Relaxed point defects in TaCsW6S14 (P-6)

Each is one defect in a periodic cell, named by the atoms that it adds and removes. Nearby atoms may have rearranged, and its site needn't be the most stable one. Unless it was free, the lattice is the bulk crystal's, which may come from another functional.

One interstitial S atom (Cs3S43Ta3W18, charge -1, atomic moments summing to 0.6 μB), loosely relaxed in r2SCAN+rVV10:
67
Lattice="8.4508 0 -8.9904 -4.2254 7.3186 -8.9904 4.2254 7.3186 8.9904" pbc="T T T"
Cs 5.912 7.577 -13.492
S 2.384 6.951 -10.57
S -0.607 8.015 -10.56
S 4.833 9.099 -10.558
S 6.026 2.777 -10.537
S 5.453 5.879 -10.543
S 7.248 11.15 -10.544
W 7.833 3.148 -8.995
W 4.83 4.163 -8.975
W 1.804 5.206 -8.995
W -1.185 6.267 -9.002
W 7.256 6.271 -8.984
Ta 4.224 7.313 -8.994
W 1.198 8.364 -9.01
W 6.655 9.419 -8.997
W 3.612 10.475 -9.003
W 6.029 12.532 -8.983
S -0.602 8.02 -7.46
S 1.804 10.101 -7.459
S 9.061 1.782 -7.438
S 6.038 2.78 -7.425
S 3.022 3.836 -7.424
S 0 4.876 -7.434
S 8.45 4.875 -7.435
S -2.992 5.884 -7.443
S 5.456 5.901 -7.413
S 2.375 6.952 -7.437
S 7.842 8.02 -7.438
S 4.848 9.1 -7.444
S 7.254 11.149 -7.437
S 4.224 12.195 -7.434
S 6.611 14.277 -7.413
Cs 3.181 8.642 -4.501
S 0.017 9.746 -4.397
S 0.604 1.774 -1.581
S 6.035 2.781 -1.571
S 3.022 3.832 -1.571
S -0.01 4.876 -1.564
S 8.454 4.884 -1.563
S 5.462 5.903 -1.581
S 2.377 6.951 -1.568
S 10.818 6.97 -1.552
S -0.606 8.016 -1.554
S 4.856 9.098 -1.551
S 1.808 10.098 -1.555
S 4.229 12.187 -1.564
S 1.24 13.215 -1.568
S 7.844 8.025 -1.546
S 7.255 11.146 -1.547
W 2.42 2.096 -0.02
W 4.832 4.171 -0.019
W 1.796 5.206 -0.013
W 7.261 6.275 -0.004
Ta 4.229 7.316 -0.004
W 1.19 8.369 -0.007
W 9.643 8.37 0.015
W 6.654 9.417 0.016
W 3.614 10.465 0.006
W 0.606 11.48 -0.007
S 3.023 3.826 1.531
S 2.369 6.963 1.547
S 5.465 5.895 1.553
S 7.842 8.013 1.565
S 4.835 9.089 1.577
S 1.806 10.095 1.553
Cs 3.608 5.723 4.489
Ta 4.223 7.319 8.986

Cs in place of one Ta atom (Cs4S42Ta2W18, charge +2), loosely relaxed in r2SCAN+rVV10:
66
Lattice="8.4508 0 -8.9904 -4.2254 7.3186 -8.9904 4.2254 7.3186 8.9904" pbc="T T T"
Cs 4.207 7.362 -13.589
S 6.073 2.736 -10.55
S 5.446 5.921 -10.51
S 2.373 6.965 -10.502
S -0.702 8.008 -10.543
S 4.815 9.116 -10.495
S 7.262 11.242 -10.539
W 7.901 3.357 -9.046
W 4.862 4.158 -8.961
W -1.074 6.122 -9.034
W 1.136 8.355 -8.961
W 6.636 9.488 -8.953
W 5.813 12.518 -9.032
W 1.866 5.195 -8.927
W 7.228 6.368 -8.93
Ta 4.215 7.332 -8.931
W 3.534 10.437 -8.917
S 9.081 1.933 -7.593
S -2.909 5.82 -7.596
S 6.112 2.704 -7.51
S -0.748 8.005 -7.506
S 7.273 11.294 -7.498
S 3.098 3.845 -7.36
S 0.065 4.856 -7.373
S 8.424 4.973 -7.381
S 5.446 5.885 -7.374
S 2.345 6.984 -7.377
S 7.788 8.106 -7.359
S 4.844 9.121 -7.373
S 1.751 10.041 -7.358
S 4.144 12.167 -7.373
Cs 4.207 7.325 -4.453
S 0.832 2.51 -1.85
S 10.074 6.817 -1.847
S 1.719 12.677 -1.829
S 5.976 2.759 -1.497
S 3.111 4.02 -1.53
S 8.232 4.792 -1.531
S -0.007 5.125 -1.538
S 5.404 5.907 -1.474
S 2.384 7.008 -1.478
S 7.63 8.032 -1.52
S -0.635 8.092 -1.503
S 4.841 9.076 -1.48
S 1.891 9.944 -1.525
S 7.289 11.148 -1.507
S 4.404 12.084 -1.535
W 2.45 2.301 -0.045
W 9.455 8.323 -0.047
W 0.735 11.37 -0.034
W 4.827 4.178 0.089
W 1.798 5.293 0.065
W 7.177 6.264 0.071
Ta 4.213 7.334 0.115
W 1.172 8.368 0.085
W 6.624 9.448 0.084
W 3.652 10.437 0.07
S 10.676 6.938 1.406
S 3.013 3.893 1.622
S 7.787 8.023 1.615
S 1.831 10.078 1.626
S 5.436 5.884 1.671
S 2.346 6.987 1.666
S 4.849 9.115 1.671
Cs 4.195 7.326 4.487
Cs 4.203 7.34 7.974

Cs in place of one Ta atom (Cs4S42Ta2W18, charge +4), relaxed in r2SCAN+rVV10:
66
Lattice="8.4508 0 -8.9904 -4.2254 7.3186 -8.9904 4.2254 7.3186 8.9904" pbc="T T T"
Cs 4.209 7.329 -13.584
S 5.449 5.897 -10.56
S 2.35 6.979 -10.558
S 4.829 9.125 -10.561
S 6.106 2.703 -10.51
S -0.733 8.009 -10.513
S 7.273 11.283 -10.513
W 7.901 3.385 -8.991
W 4.868 4.155 -8.999
W 1.854 5.193 -8.999
W -1.055 6.121 -8.993
W 7.239 6.354 -9
Ta 4.211 7.34 -9.005
W 1.132 8.365 -8.999
W 6.633 9.492 -9.001
W 3.535 10.451 -8.999
W 5.785 12.492 -8.994
Cs 8.416 0.029 -8.947
S 6.104 2.705 -7.476
S -0.728 8.009 -7.474
S 7.272 11.278 -7.477
S 3.085 3.846 -7.432
S 0.123 4.803 -7.411
S 8.443 5.061 -7.402
S 5.447 5.899 -7.446
S 2.353 6.979 -7.448
S 7.791 8.098 -7.435
S 4.83 9.124 -7.447
S 1.757 10.058 -7.429
S 4.062 12.134 -7.399
S 9.195 2.249 -7.33
S -2.696 5.575 -7.349
S 6.115 14.18 -7.328
Cs 4.21 7.332 -4.517
S 0.735 2.224 -1.644
S 5.978 2.743 -1.574
S 3.061 3.972 -1.591
S 8.288 4.822 -1.6
S 0 5.053 -1.595
S 5.418 5.888 -1.568
S 10.366 6.87 -1.65
S 2.366 7.009 -1.563
S 7.698 8.012 -1.582
S -0.654 8.097 -1.57
S 4.854 9.091 -1.563
S 1.875 10.005 -1.591
S 7.309 11.158 -1.571
S 4.343 12.12 -1.589
S 1.51 12.915 -1.626
W 2.476 2.323 0
W 4.818 4.169 -0.001
W 1.799 5.299 0.001
W 7.177 6.254 0
Ta 4.213 7.328 0.003
W 9.421 8.328 0
W 1.162 8.38 -0.002
W 6.638 9.453 -0.001
W 3.655 10.436 -0.001
W 0.744 11.341 -0.002
S 3.062 3.973 1.592
S 5.418 5.888 1.573
S 2.364 7.01 1.568
S 7.695 8.016 1.581
S 4.854 9.093 1.568
S 1.874 10.003 1.588
Cs 4.212 7.327 4.609

Cs in place of one Ta atom (Cs4S42Ta2W18, charge -2), loosely relaxed in r2SCAN+rVV10:
66
Lattice="8.4508 0 -8.9904 -4.2254 7.3186 -8.9904 4.2254 7.3186 8.9904" pbc="T T T"
Cs 4.226 7.336 -13.667
S 7.237 11.197 -10.551
S 6.046 2.776 -10.548
S 5.454 5.933 -10.508
S 2.382 6.953 -10.512
S -0.645 8.019 -10.55
S 4.8 9.104 -10.51
W 7.886 3.368 -9.054
W -1.065 6.142 -9.051
W 5.816 12.498 -9.056
W 4.863 4.159 -8.968
W 1.144 8.354 -8.971
W 6.633 9.485 -8.969
W 1.868 5.182 -8.929
W 7.246 6.379 -8.927
Ta 4.211 7.331 -8.936
W 3.514 10.432 -8.931
S 9.094 1.956 -7.595
S -2.893 5.797 -7.597
S 6.098 2.72 -7.516
S -0.719 8.006 -7.515
S 7.258 11.272 -7.515
S 3.09 3.835 -7.364
S 0.064 4.86 -7.384
S 8.43 4.98 -7.382
S 5.449 5.896 -7.379
S 2.351 6.978 -7.38
S 7.799 8.112 -7.364
S 4.834 9.122 -7.38
S 1.741 10.05 -7.365
S 4.139 12.158 -7.392
Cs 4.203 7.339 -4.47
S 0.82 2.466 -1.832
S 10.112 6.833 -1.834
S 1.678 12.713 -1.82
S 5.965 2.775 -1.505
S 3.117 4.026 -1.523
S 8.219 4.788 -1.533
S 0.005 5.135 -1.535
S 5.402 5.928 -1.482
S 2.395 7.003 -1.477
S 7.614 8.038 -1.528
S -0.616 8.089 -1.499
S 4.83 9.069 -1.477
S 1.895 9.931 -1.523
S 7.279 11.131 -1.499
S 4.404 12.078 -1.534
W 2.472 2.281 -0.061
W 9.442 8.347 -0.06
W 0.713 11.363 -0.059
W 4.829 4.214 0.087
W 1.81 5.3 0.071
W 7.166 6.272 0.068
Ta 4.209 7.333 0.123
W 1.198 8.361 0.089
W 6.604 9.425 0.09
W 3.651 10.429 0.072
S 10.645 6.933 1.395
S 3.026 3.889 1.614
S 7.781 8.021 1.62
S 1.825 10.082 1.618
S 5.439 5.9 1.685
S 2.356 6.984 1.686
S 4.834 9.112 1.686
Cs 4.212 7.323 4.594
Cs 4.206 7.333 8.158

Cs in place of one Ta atom (Cs4S42Ta2W18, charge -4), relaxed in r2SCAN+rVV10:
66
Lattice="8.4508 0 -8.9904 -4.2254 7.3186 -8.9904 4.2254 7.3186 8.9904" pbc="T T T"
Cs 4.202 7.335 -13.631
S 5.458 5.917 -10.563
S 2.364 6.965 -10.564
S 4.814 9.115 -10.564
S 6.072 2.746 -10.501
S -0.693 8.012 -10.499
S 7.252 11.239 -10.501
Cs 8.436 0.01 -8.972
W 7.881 3.359 -8.991
W 4.857 4.159 -8.998
W 1.856 5.174 -8.998
W -1.07 6.143 -8.991
W 7.264 6.375 -8.998
Ta 4.212 7.331 -9
W 1.139 8.359 -8.997
W 6.635 9.483 -8.997
W 3.517 10.451 -8.997
W 5.816 12.498 -8.991
S 6.069 2.75 -7.485
S -0.688 8.012 -7.486
S 7.252 11.235 -7.484
S 3.066 3.82 -7.432
S 0.111 4.806 -7.419
S 8.451 5.046 -7.417
S 5.461 5.914 -7.438
S 2.361 6.964 -7.437
S 7.825 8.101 -7.433
S 4.815 9.118 -7.436
S 1.739 10.08 -7.432
S 4.07 12.144 -7.417
S 9.18 2.211 -7.279
S -2.71 5.587 -7.274
S 6.156 14.2 -7.277
Cs 4.206 7.328 -4.535
S 0.726 2.197 -1.703
S 10.395 6.885 -1.703
S 1.504 12.915 -1.707
S 5.962 2.764 -1.567
S 3.054 3.955 -1.584
S 8.299 4.83 -1.578
S 0.002 5.041 -1.58
S 5.416 5.912 -1.586
S 2.376 6.998 -1.585
S 7.714 8.017 -1.58
S -0.624 8.102 -1.568
S 4.838 9.085 -1.585
S 1.866 10.022 -1.583
S 7.29 11.136 -1.569
S 4.331 12.125 -1.579
W 2.469 2.286 0
W 4.808 4.219 -0.001
W 1.812 5.299 -0.001
W 7.166 6.269 0
Ta 4.21 7.332 -0.002
W 1.211 8.375 -0.002
W 9.453 8.351 0
W 6.611 9.41 -0.001
W 3.651 10.426 -0.001
W 0.714 11.366 0
S 3.055 3.957 1.582
S 5.412 5.916 1.588
S 2.381 7 1.585
S 7.711 8.019 1.579
S 4.837 9.081 1.584
S 1.868 10.02 1.579
Cs 4.202 7.331 4.669

Cs in place of one Ta atom (Cs4S42Ta2W18, charge +1, atomic moments summing to 0.9 μB), relaxed in r2SCAN+rVV10:
66
Lattice="8.4508 0 -8.9904 -4.2254 7.3186 -8.9904 4.2254 7.3186 8.9904" pbc="T T T"
Cs 4.206 7.349 -13.605
S 6.045 2.775 -10.555
S 5.443 5.936 -10.504
S 2.365 6.968 -10.505
S -0.716 8.007 -10.543
S 4.808 9.118 -10.498
S 7.257 11.228 -10.546
W 7.873 3.367 -9.059
W 4.852 4.168 -8.963
W -1.08 6.107 -9.045
W 1.126 8.358 -8.966
W 6.633 9.492 -8.956
W 5.828 12.527 -9.028
W 1.866 5.195 -8.926
W 7.229 6.379 -8.923
Ta 4.205 7.338 -8.931
W 3.531 10.444 -8.924
S 9.076 1.939 -7.592
S -2.886 5.789 -7.585
S 6.097 2.728 -7.509
S -0.759 7.996 -7.514
S 7.28 11.289 -7.505
S 3.088 3.842 -7.36
S 0.066 4.85 -7.38
S 8.417 4.97 -7.379
S 5.438 5.898 -7.374
S 2.335 6.99 -7.379
S 7.787 8.113 -7.356
S 4.836 9.129 -7.377
S 1.747 10.043 -7.365
S 4.148 12.17 -7.378
Cs 4.208 7.324 -4.456
S 1.731 12.637 -1.858
S 0.8 2.512 -1.845
S 10.13 6.845 -1.825
S 5.971 2.764 -1.501
S 3.101 4.014 -1.526
S 8.246 4.807 -1.532
S -0.011 5.142 -1.533
S 5.407 5.909 -1.474
S 2.388 6.998 -1.473
S 7.637 8.035 -1.523
S -0.632 8.093 -1.496
S 4.842 9.063 -1.479
S 1.898 9.913 -1.522
S 7.279 11.144 -1.504
S 4.412 12.073 -1.534
W 9.465 8.348 -0.053
W 0.734 11.358 -0.06
W 2.431 2.303 -0.035
W 4.825 4.181 0.087
W 1.796 5.291 0.071
W 7.181 6.27 0.07
Ta 4.213 7.327 0.12
W 1.18 8.357 0.092
W 6.619 9.439 0.087
W 3.656 10.423 0.069
S 10.704 6.948 1.385
S 3.017 3.894 1.625
S 7.797 8.026 1.617
S 1.829 10.078 1.62
S 5.441 5.883 1.674
S 2.35 6.98 1.677
S 4.847 9.108 1.677
Cs 4.201 7.326 4.515
Cs 4.263 7.321 8.016

Cs in place of one Ta atom (Cs4S42Ta2W18, charge +3, atomic moments summing to 0.7 μB), relaxed in r2SCAN+rVV10:
66
Lattice="8.4508 0 -8.9904 -4.2254 7.3186 -8.9904 4.2254 7.3186 8.9904" pbc="T T T"
Cs 4.21 7.327 -13.582
S 5.448 5.898 -10.57
S 2.356 6.975 -10.564
S 4.83 9.118 -10.566
S 6.102 2.707 -10.509
S -0.734 8.007 -10.51
S 7.27 11.276 -10.512
W 7.898 3.391 -8.99
W 4.86 4.156 -9
W 1.86 5.19 -9
W -1.048 6.112 -8.992
W 7.238 6.365 -9.001
Ta 4.217 7.332 -9.005
W 1.135 8.36 -9
W 6.635 9.485 -9.001
W 3.531 10.442 -9.001
W 5.782 12.491 -8.993
Cs 8.419 0.028 -8.927
S 6.1 2.71 -7.476
S -0.73 8.007 -7.477
S 7.269 11.272 -7.477
S 3.084 3.841 -7.428
S 0.134 4.8 -7.406
S 8.44 5.07 -7.405
S 5.448 5.9 -7.439
S 2.358 6.975 -7.445
S 7.799 8.1 -7.433
S 4.83 9.117 -7.444
S 1.751 10.056 -7.432
S 4.053 12.128 -7.405
S 9.195 2.262 -7.323
S -2.687 5.566 -7.344
S 6.106 14.177 -7.322
Cs 4.21 7.333 -4.52
S 0.731 2.225 -1.641
S 5.973 2.742 -1.574
S 3.059 3.976 -1.589
S 8.282 4.819 -1.595
S -0.005 5.061 -1.594
S 5.413 5.895 -1.574
S 10.369 6.869 -1.646
S 2.37 7.009 -1.572
S 7.696 8.018 -1.582
S -0.646 8.1 -1.575
S 4.853 9.093 -1.575
S 1.878 10.006 -1.592
S 7.308 11.154 -1.577
S 4.35 12.118 -1.595
S 1.512 12.914 -1.625
W 2.473 2.326 0
W 4.818 4.174 -0.003
W 1.799 5.304 -0.001
W 7.171 6.259 -0.001
Ta 4.216 7.337 0
W 9.42 8.328 0
W 1.176 8.38 -0.004
W 6.633 9.444 -0.002
W 3.658 10.436 -0.002
W 0.744 11.338 -0.002
S 3.063 3.979 1.588
S 5.413 5.895 1.575
S 2.369 7.01 1.574
S 7.691 8.02 1.579
S 4.852 9.094 1.577
S 1.878 10.002 1.587
Cs 4.21 7.331 4.609

Cs in place of one Ta atom (Cs4S42Ta2W18, charge -1, atomic moments summing to 0.9 μB), relaxed in r2SCAN+rVV10:
66
Lattice="8.4508 0 -8.9904 -4.2254 7.3186 -8.9904 4.2254 7.3186 8.9904" pbc="T T T"
Cs 4.22 7.331 -13.645
S 6.034 2.793 -10.554
S 5.447 5.941 -10.506
S 2.37 6.962 -10.512
S -0.691 8.01 -10.545
S 4.803 9.114 -10.509
S 7.247 11.214 -10.55
W 7.869 3.366 -9.058
W 4.853 4.168 -8.967
W -1.069 6.112 -9.048
W 1.13 8.358 -8.973
W 6.632 9.492 -8.966
W 5.828 12.525 -9.047
W 1.867 5.188 -8.929
W 7.236 6.385 -8.923
Ta 4.204 7.34 -8.937
W 3.522 10.443 -8.937
S 9.079 1.957 -7.58
S -2.872 5.77 -7.563
S 6.089 2.732 -7.512
S -0.745 7.999 -7.519
S 7.267 11.285 -7.515
S 3.086 3.838 -7.363
S 0.07 4.849 -7.381
S 8.42 4.977 -7.382
S 5.439 5.905 -7.378
S 2.339 6.988 -7.383
S 7.792 8.117 -7.36
S 4.831 9.132 -7.385
S 1.742 10.05 -7.373
S 4.145 12.168 -7.393
Cs 4.202 7.335 -4.466
S 0.781 2.478 -1.838
S 10.152 6.862 -1.83
S 1.708 12.656 -1.849
S 5.964 2.772 -1.509
S 3.099 4.015 -1.531
S 8.239 4.807 -1.54
S -0.006 5.14 -1.531
S 5.403 5.919 -1.483
S 2.392 6.995 -1.474
S 7.629 8.039 -1.528
S -0.622 8.093 -1.496
S 4.837 9.061 -1.478
S 1.901 9.912 -1.521
S 7.275 11.137 -1.502
S 4.41 12.068 -1.536
W 9.463 8.356 -0.064
W 0.728 11.352 -0.061
W 2.441 2.295 -0.047
W 4.824 4.199 0.082
W 1.803 5.293 0.072
W 7.175 6.273 0.064
Ta 4.212 7.327 0.122
W 1.192 8.352 0.094
W 6.61 9.429 0.087
W 3.657 10.419 0.072
S 10.678 6.947 1.393
S 3.022 3.89 1.621
S 7.795 8.024 1.613
S 1.831 10.073 1.621
S 5.442 5.89 1.678
S 2.355 6.976 1.685
S 4.843 9.103 1.684
Cs 4.208 7.324 4.586
Cs 4.266 7.312 8.144

Cs in place of one Ta atom (Cs4S42Ta2W18, charge -3, atomic moments summing to 0.7 μB), relaxed in r2SCAN+rVV10:
66
Lattice="8.4508 0 -8.9904 -4.2254 7.3186 -8.9904 4.2254 7.3186 8.9904" pbc="T T T"
Cs 4.211 7.333 -13.689
S 6.047 2.775 -10.543
S 5.457 5.933 -10.515
S 2.379 6.953 -10.516
S -0.65 8.019 -10.542
S 4.799 9.107 -10.516
S 7.24 11.201 -10.545
W 7.885 3.361 -9.052
W 5.818 12.499 -9.053
W 4.86 4.16 -8.973
W -1.066 6.145 -9.048
W 1.143 8.357 -8.974
W 6.633 9.484 -8.974
W 1.861 5.178 -8.934
W 7.253 6.377 -8.934
Ta 4.211 7.331 -8.944
W 3.516 10.441 -8.937
S 9.097 1.965 -7.552
S -2.885 5.787 -7.551
S 6.096 2.725 -7.519
S -0.717 8.006 -7.516
S 7.258 11.269 -7.517
S 3.087 3.833 -7.37
S 0.062 4.857 -7.386
S 8.432 4.978 -7.387
S 5.452 5.899 -7.387
S 2.351 6.976 -7.386
S 7.803 8.11 -7.372
S 4.832 9.122 -7.387
S 1.741 10.056 -7.371
S 4.139 12.162 -7.392
Cs 4.202 7.337 -4.475
S 0.809 2.439 -1.853
S 10.139 6.84 -1.856
S 1.666 12.726 -1.847
S 5.963 2.78 -1.508
S 3.102 4.017 -1.533
S 8.229 4.8 -1.54
S 0.012 5.118 -1.542
S 5.401 5.926 -1.487
S 2.396 7.003 -1.482
S 7.629 8.03 -1.532
S -0.611 8.09 -1.505
S 4.833 9.067 -1.481
S 1.898 9.946 -1.531
S 7.275 11.129 -1.505
S 4.389 12.08 -1.54
W 2.473 2.281 -0.056
W 9.449 8.349 -0.058
W 0.713 11.363 -0.057
W 4.818 4.216 0.082
W 1.811 5.298 0.067
W 7.167 6.27 0.065
Ta 4.21 7.332 0.118
W 1.205 8.367 0.083
W 6.608 9.419 0.085
W 3.651 10.428 0.068
S 10.636 6.931 1.438
S 3.021 3.891 1.618
S 7.785 8.019 1.617
S 1.828 10.083 1.618
S 5.436 5.9 1.683
S 2.358 6.986 1.682
S 4.837 9.108 1.683
Cs 4.203 7.327 4.636
Cs 4.204 7.335 8.27

Cs in place of one Ta atom (Cs4S42Ta2W18, charge -5, atomic moments summing to 0.8 μB), relaxed in r2SCAN+rVV10:
66
Lattice="8.4508 0 -8.9904 -4.2254 7.3186 -8.9904 4.2254 7.3186 8.9904" pbc="T T T"
Cs 4.204 7.328 -13.641
S 5.464 5.916 -10.56
S 2.364 6.96 -10.562
S 4.814 9.121 -10.565
S 6.086 2.728 -10.497
S -0.719 8.009 -10.494
S 7.265 11.262 -10.494
Cs 8.432 0.006 -8.972
W 7.887 3.394 -8.991
W 4.866 4.146 -8.997
W 1.865 5.156 -8.998
W -1.046 6.117 -8.991
W 7.278 6.391 -8.998
Ta 4.214 7.333 -9
W 1.122 8.351 -8.998
W 6.643 9.496 -8.998
W 3.507 10.459 -8.998
W 5.774 12.49 -8.99
S 6.084 2.732 -7.487
S -0.713 8.009 -7.492
S 7.264 11.257 -7.492
S 3.076 3.813 -7.426
S 0.129 4.791 -7.407
S 8.454 5.066 -7.403
S 5.466 5.915 -7.44
S 2.36 6.959 -7.44
S 7.829 8.115 -7.427
S 4.816 9.124 -7.437
S 1.728 10.073 -7.435
S 4.05 12.137 -7.399
S 9.179 2.222 -7.292
S -2.695 5.577 -7.287
S 6.137 14.193 -7.29
Cs 4.201 7.343 -4.54
S 0.724 2.209 -1.689
S 10.376 6.878 -1.69
S 1.52 12.906 -1.696
S 5.95 2.758 -1.566
S 3.057 3.97 -1.599
S 8.278 4.824 -1.596
S 0.005 5.061 -1.593
S 5.411 5.913 -1.587
S 2.377 7.001 -1.584
S 7.696 8.012 -1.594
S -0.619 8.115 -1.574
S 4.841 9.084 -1.586
S 1.879 10.008 -1.609
S 7.301 11.128 -1.575
S 4.349 12.11 -1.59
W 2.471 2.319 0
W 4.798 4.224 -0.001
W 1.812 5.301 0
W 7.16 6.265 0
Ta 4.21 7.335 -0.001
W 9.421 8.342 0.001
W 1.218 8.388 -0.002
W 6.615 9.406 0
W 3.648 10.421 -0.001
W 0.751 11.34 -0.001
S 3.058 3.972 1.598
S 5.407 5.917 1.589
S 2.382 7.003 1.585
S 7.694 8.013 1.593
S 4.839 9.079 1.587
S 1.879 10.007 1.606
Cs 4.197 7.332 4.686

Cs in place of one W atom (Cs4S42Ta3W17, charge +1), loosely relaxed in r2SCAN+rVV10:
66
Lattice="8.4508 0 -8.9904 -4.2254 7.3186 -8.9904 4.2254 7.3186 8.9904" pbc="T T T"
Cs 4.177 7.626 -13.526
S 5.509 5.844 -10.57
S 2.436 6.927 -10.46
S -0.372 7.864 -10.497
S 4.85 9.128 -10.469
S 7.257 11.225 -10.45
W 4.637 4.115 -9.063
W 7.347 6.499 -9.081
W 1.784 5.214 -8.852
W -1.121 6.232 -8.875
Ta 4.28 7.31 -8.934
W 1.283 8.346 -8.889
W 6.64 9.515 -8.89
W 3.611 10.473 -8.898
W 6.016 12.583 -8.927
S 6.01 2.765 -7.751
S 8.448 4.926 -7.769
S 5.576 5.794 -7.525
S -0.548 8.011 -7.357
S 7.834 8.087 -7.364
S 3.018 3.826 -7.337
S 0.018 4.886 -7.253
S -2.986 5.923 -7.346
S 2.47 6.958 -7.314
S 4.837 9.092 -7.34
S 1.797 10.112 -7.348
S 7.212 11.241 -7.315
S 4.243 12.197 -7.337
Cs 4.465 7.214 -4.47
S 1.228 1.132 -1.934
S 0.266 5.755 -1.93
S 9.389 9.92 -1.882
Cs -0.604 3.167 -1.632
S 2.98 3.809 -1.583
S 10.786 7.012 -1.558
S 6.061 2.757 -1.483
S 8.433 4.872 -1.474
S 5.418 5.859 -1.462
S 2.514 7.187 -1.513
S 7.579 7.914 -1.498
S -0.582 8.309 -1.521
S 7.008 11.155 -1.497
S 1.349 13.04 -1.48
S 4.777 9.118 -1.421
S 1.85 10.158 -1.424
S 4.238 12.153 -1.422
W 2.562 1.923 -0.078
W 1.852 5.396 -0.107
W 9.414 8.332 -0.063
Ta 0.116 14.542 -0.078
W 4.794 4.12 0.038
W 7.201 6.209 0.103
Ta 4.245 7.329 0.142
W 1.214 8.464 0.098
W 6.561 9.412 0.117
W 0.608 11.473 0.14
W 3.608 10.482 0.18
S 0.642 1.798 1.253
S 2.888 3.808 1.449
S 10.84 7.099 1.483
S 5.424 5.799 1.648
S 2.348 6.97 1.622
S 7.781 7.983 1.63
S 4.819 9.085 1.748
S 1.801 10.122 1.727
Cs 4.089 6.682 4.538

Cs in place of one W atom (Cs4S42Ta3W17, charge +3), relaxed in r2SCAN+rVV10:
66
Lattice="8.4508 0 -8.9904 -4.2254 7.3186 -8.9904 4.2254 7.3186 8.9904" pbc="T T T"
Cs 4.224 7.169 -13.456
S 5.552 2.676 -10.622
S -0.477 7.937 -10.588
S 4.828 9.114 -10.565
S 7.219 11.238 -10.558
S 5.544 5.801 -10.496
S 2.43 6.958 -10.549
Cs 7.812 3.195 -8.965
W 4.581 4.129 -8.987
W 1.78 5.211 -8.988
W -1.128 6.249 -8.991
W 7.333 6.548 -8.994
Ta 4.259 7.332 -8.992
W 1.244 8.358 -8.989
W 6.64 9.507 -8.999
W 3.601 10.483 -8.996
W 5.998 12.586 -8.994
S 5.549 5.802 -7.485
S 2.866 3.83 -7.385
S 0.009 4.871 -7.411
S -2.921 5.828 -7.402
S 2.434 6.96 -7.425
S -0.478 7.938 -7.392
S 7.852 8.225 -7.396
S 4.831 9.119 -7.431
S 1.807 10.108 -7.432
S 7.218 11.235 -7.433
S 4.209 12.204 -7.43
S 5.537 2.672 -7.344
S 8.596 5.376 -7.337
Cs 4.354 7.269 -4.526
S 0.909 1.495 -1.637
S 6.029 2.785 -1.565
S 8.436 4.887 -1.569
S 0.137 5.356 -1.648
S 5.405 5.842 -1.562
S 2.402 7.116 -1.613
S 7.643 7.964 -1.587
S -0.599 8.221 -1.61
S 4.775 9.117 -1.577
S 1.812 10.175 -1.583
S 7.095 11.149 -1.602
S 4.238 12.193 -1.578
S 1.306 13.153 -1.591
S 2.926 3.822 -1.524
S 10.806 7.069 -1.52
W 2.586 1.934 0.001
W 4.792 4.134 -0.004
W 1.876 5.424 -0.01
W 7.188 6.229 -0.004
Ta 4.202 7.332 -0.007
W 9.367 8.306 0
W 1.197 8.487 -0.011
W 6.541 9.422 0
W 3.589 10.503 -0.002
W 0.596 11.503 -0.004
Ta 0.115 14.513 0.002
S 2.925 3.827 1.516
S 10.804 7.066 1.521
S 5.403 5.846 1.551
S 2.39 7.116 1.587
S 7.642 7.962 1.584
S 4.771 9.11 1.572
S 1.806 10.167 1.571
S 0.918 1.48 1.653
Cs 4.209 7.21 4.493

Cs in place of one W atom (Cs4S42Ta3W17, charge -1), relaxed in r2SCAN+rVV10:
66
Lattice="8.4508 0 -8.9904 -4.2254 7.3186 -8.9904 4.2254 7.3186 8.9904" pbc="T T T"
Cs 3.824 6.604 -13.584
S 6.021 2.787 -10.595
S 5.503 5.894 -10.62
S 2.388 6.96 -10.608
S -0.587 7.957 -10.618
S 4.843 9.094 -10.644
S 7.269 11.183 -10.604
W 4.819 4.175 -9.062
W 1.813 5.188 -9.073
W -1.07 6.266 -9.083
Ta 4.246 7.311 -9.067
W 1.194 8.394 -9.078
W 6.655 9.429 -9.064
W 3.593 10.465 -9.077
W 5.998 12.518 -9.065
Ta 8.385 0.064 -9.007
W 7.781 3.118 -8.995
W 7.293 6.266 -9.042
S -0.607 7.979 -7.573
S 5.958 2.786 -7.486
S 3.024 3.833 -7.51
S 0.039 4.841 -7.501
S 8.49 4.857 -7.491
S 5.481 5.895 -7.498
S -2.938 5.955 -7.522
S 2.387 6.958 -7.523
S 7.846 8.036 -7.501
S 4.839 9.104 -7.509
S 1.796 10.098 -7.508
S 7.256 11.17 -7.507
S 4.202 12.185 -7.512
S 6.512 14.264 -7.509
S 8.844 1.743 -7.322
Cs -1.423 9.55 -4.675
Cs 4.217 7.147 -4.563
S 7.829 8.025 -1.652
S 4.842 9.102 -1.656
S 4.263 12.156 -1.663
S 6.015 2.785 -1.648
S 3.027 3.896 -1.59
S 0.031 4.825 -1.573
S 8.436 4.873 -1.643
S 5.474 5.911 -1.632
S 2.364 7.016 -1.633
S 10.798 6.963 -1.613
S -0.595 8.012 -1.607
S 1.803 10.137 -1.634
S 7.264 11.155 -1.648
S 1.254 13.295 -1.583
S 0.528 1.789 -1.546
W 4.838 4.178 -0.079
W 1.882 5.247 -0.066
W 7.265 6.29 -0.081
Ta 4.228 7.34 -0.077
W 1.197 8.418 -0.061
W 9.593 8.377 -0.07
W 6.653 9.424 -0.09
W 3.619 10.471 -0.086
W 0.624 11.521 -0.063
S 3.034 3.895 1.443
S 5.474 5.915 1.484
S 2.381 7.022 1.504
S 7.81 8.027 1.488
S 4.85 9.113 1.475
S 1.82 10.138 1.491
Cs 4.327 7.537 4.474
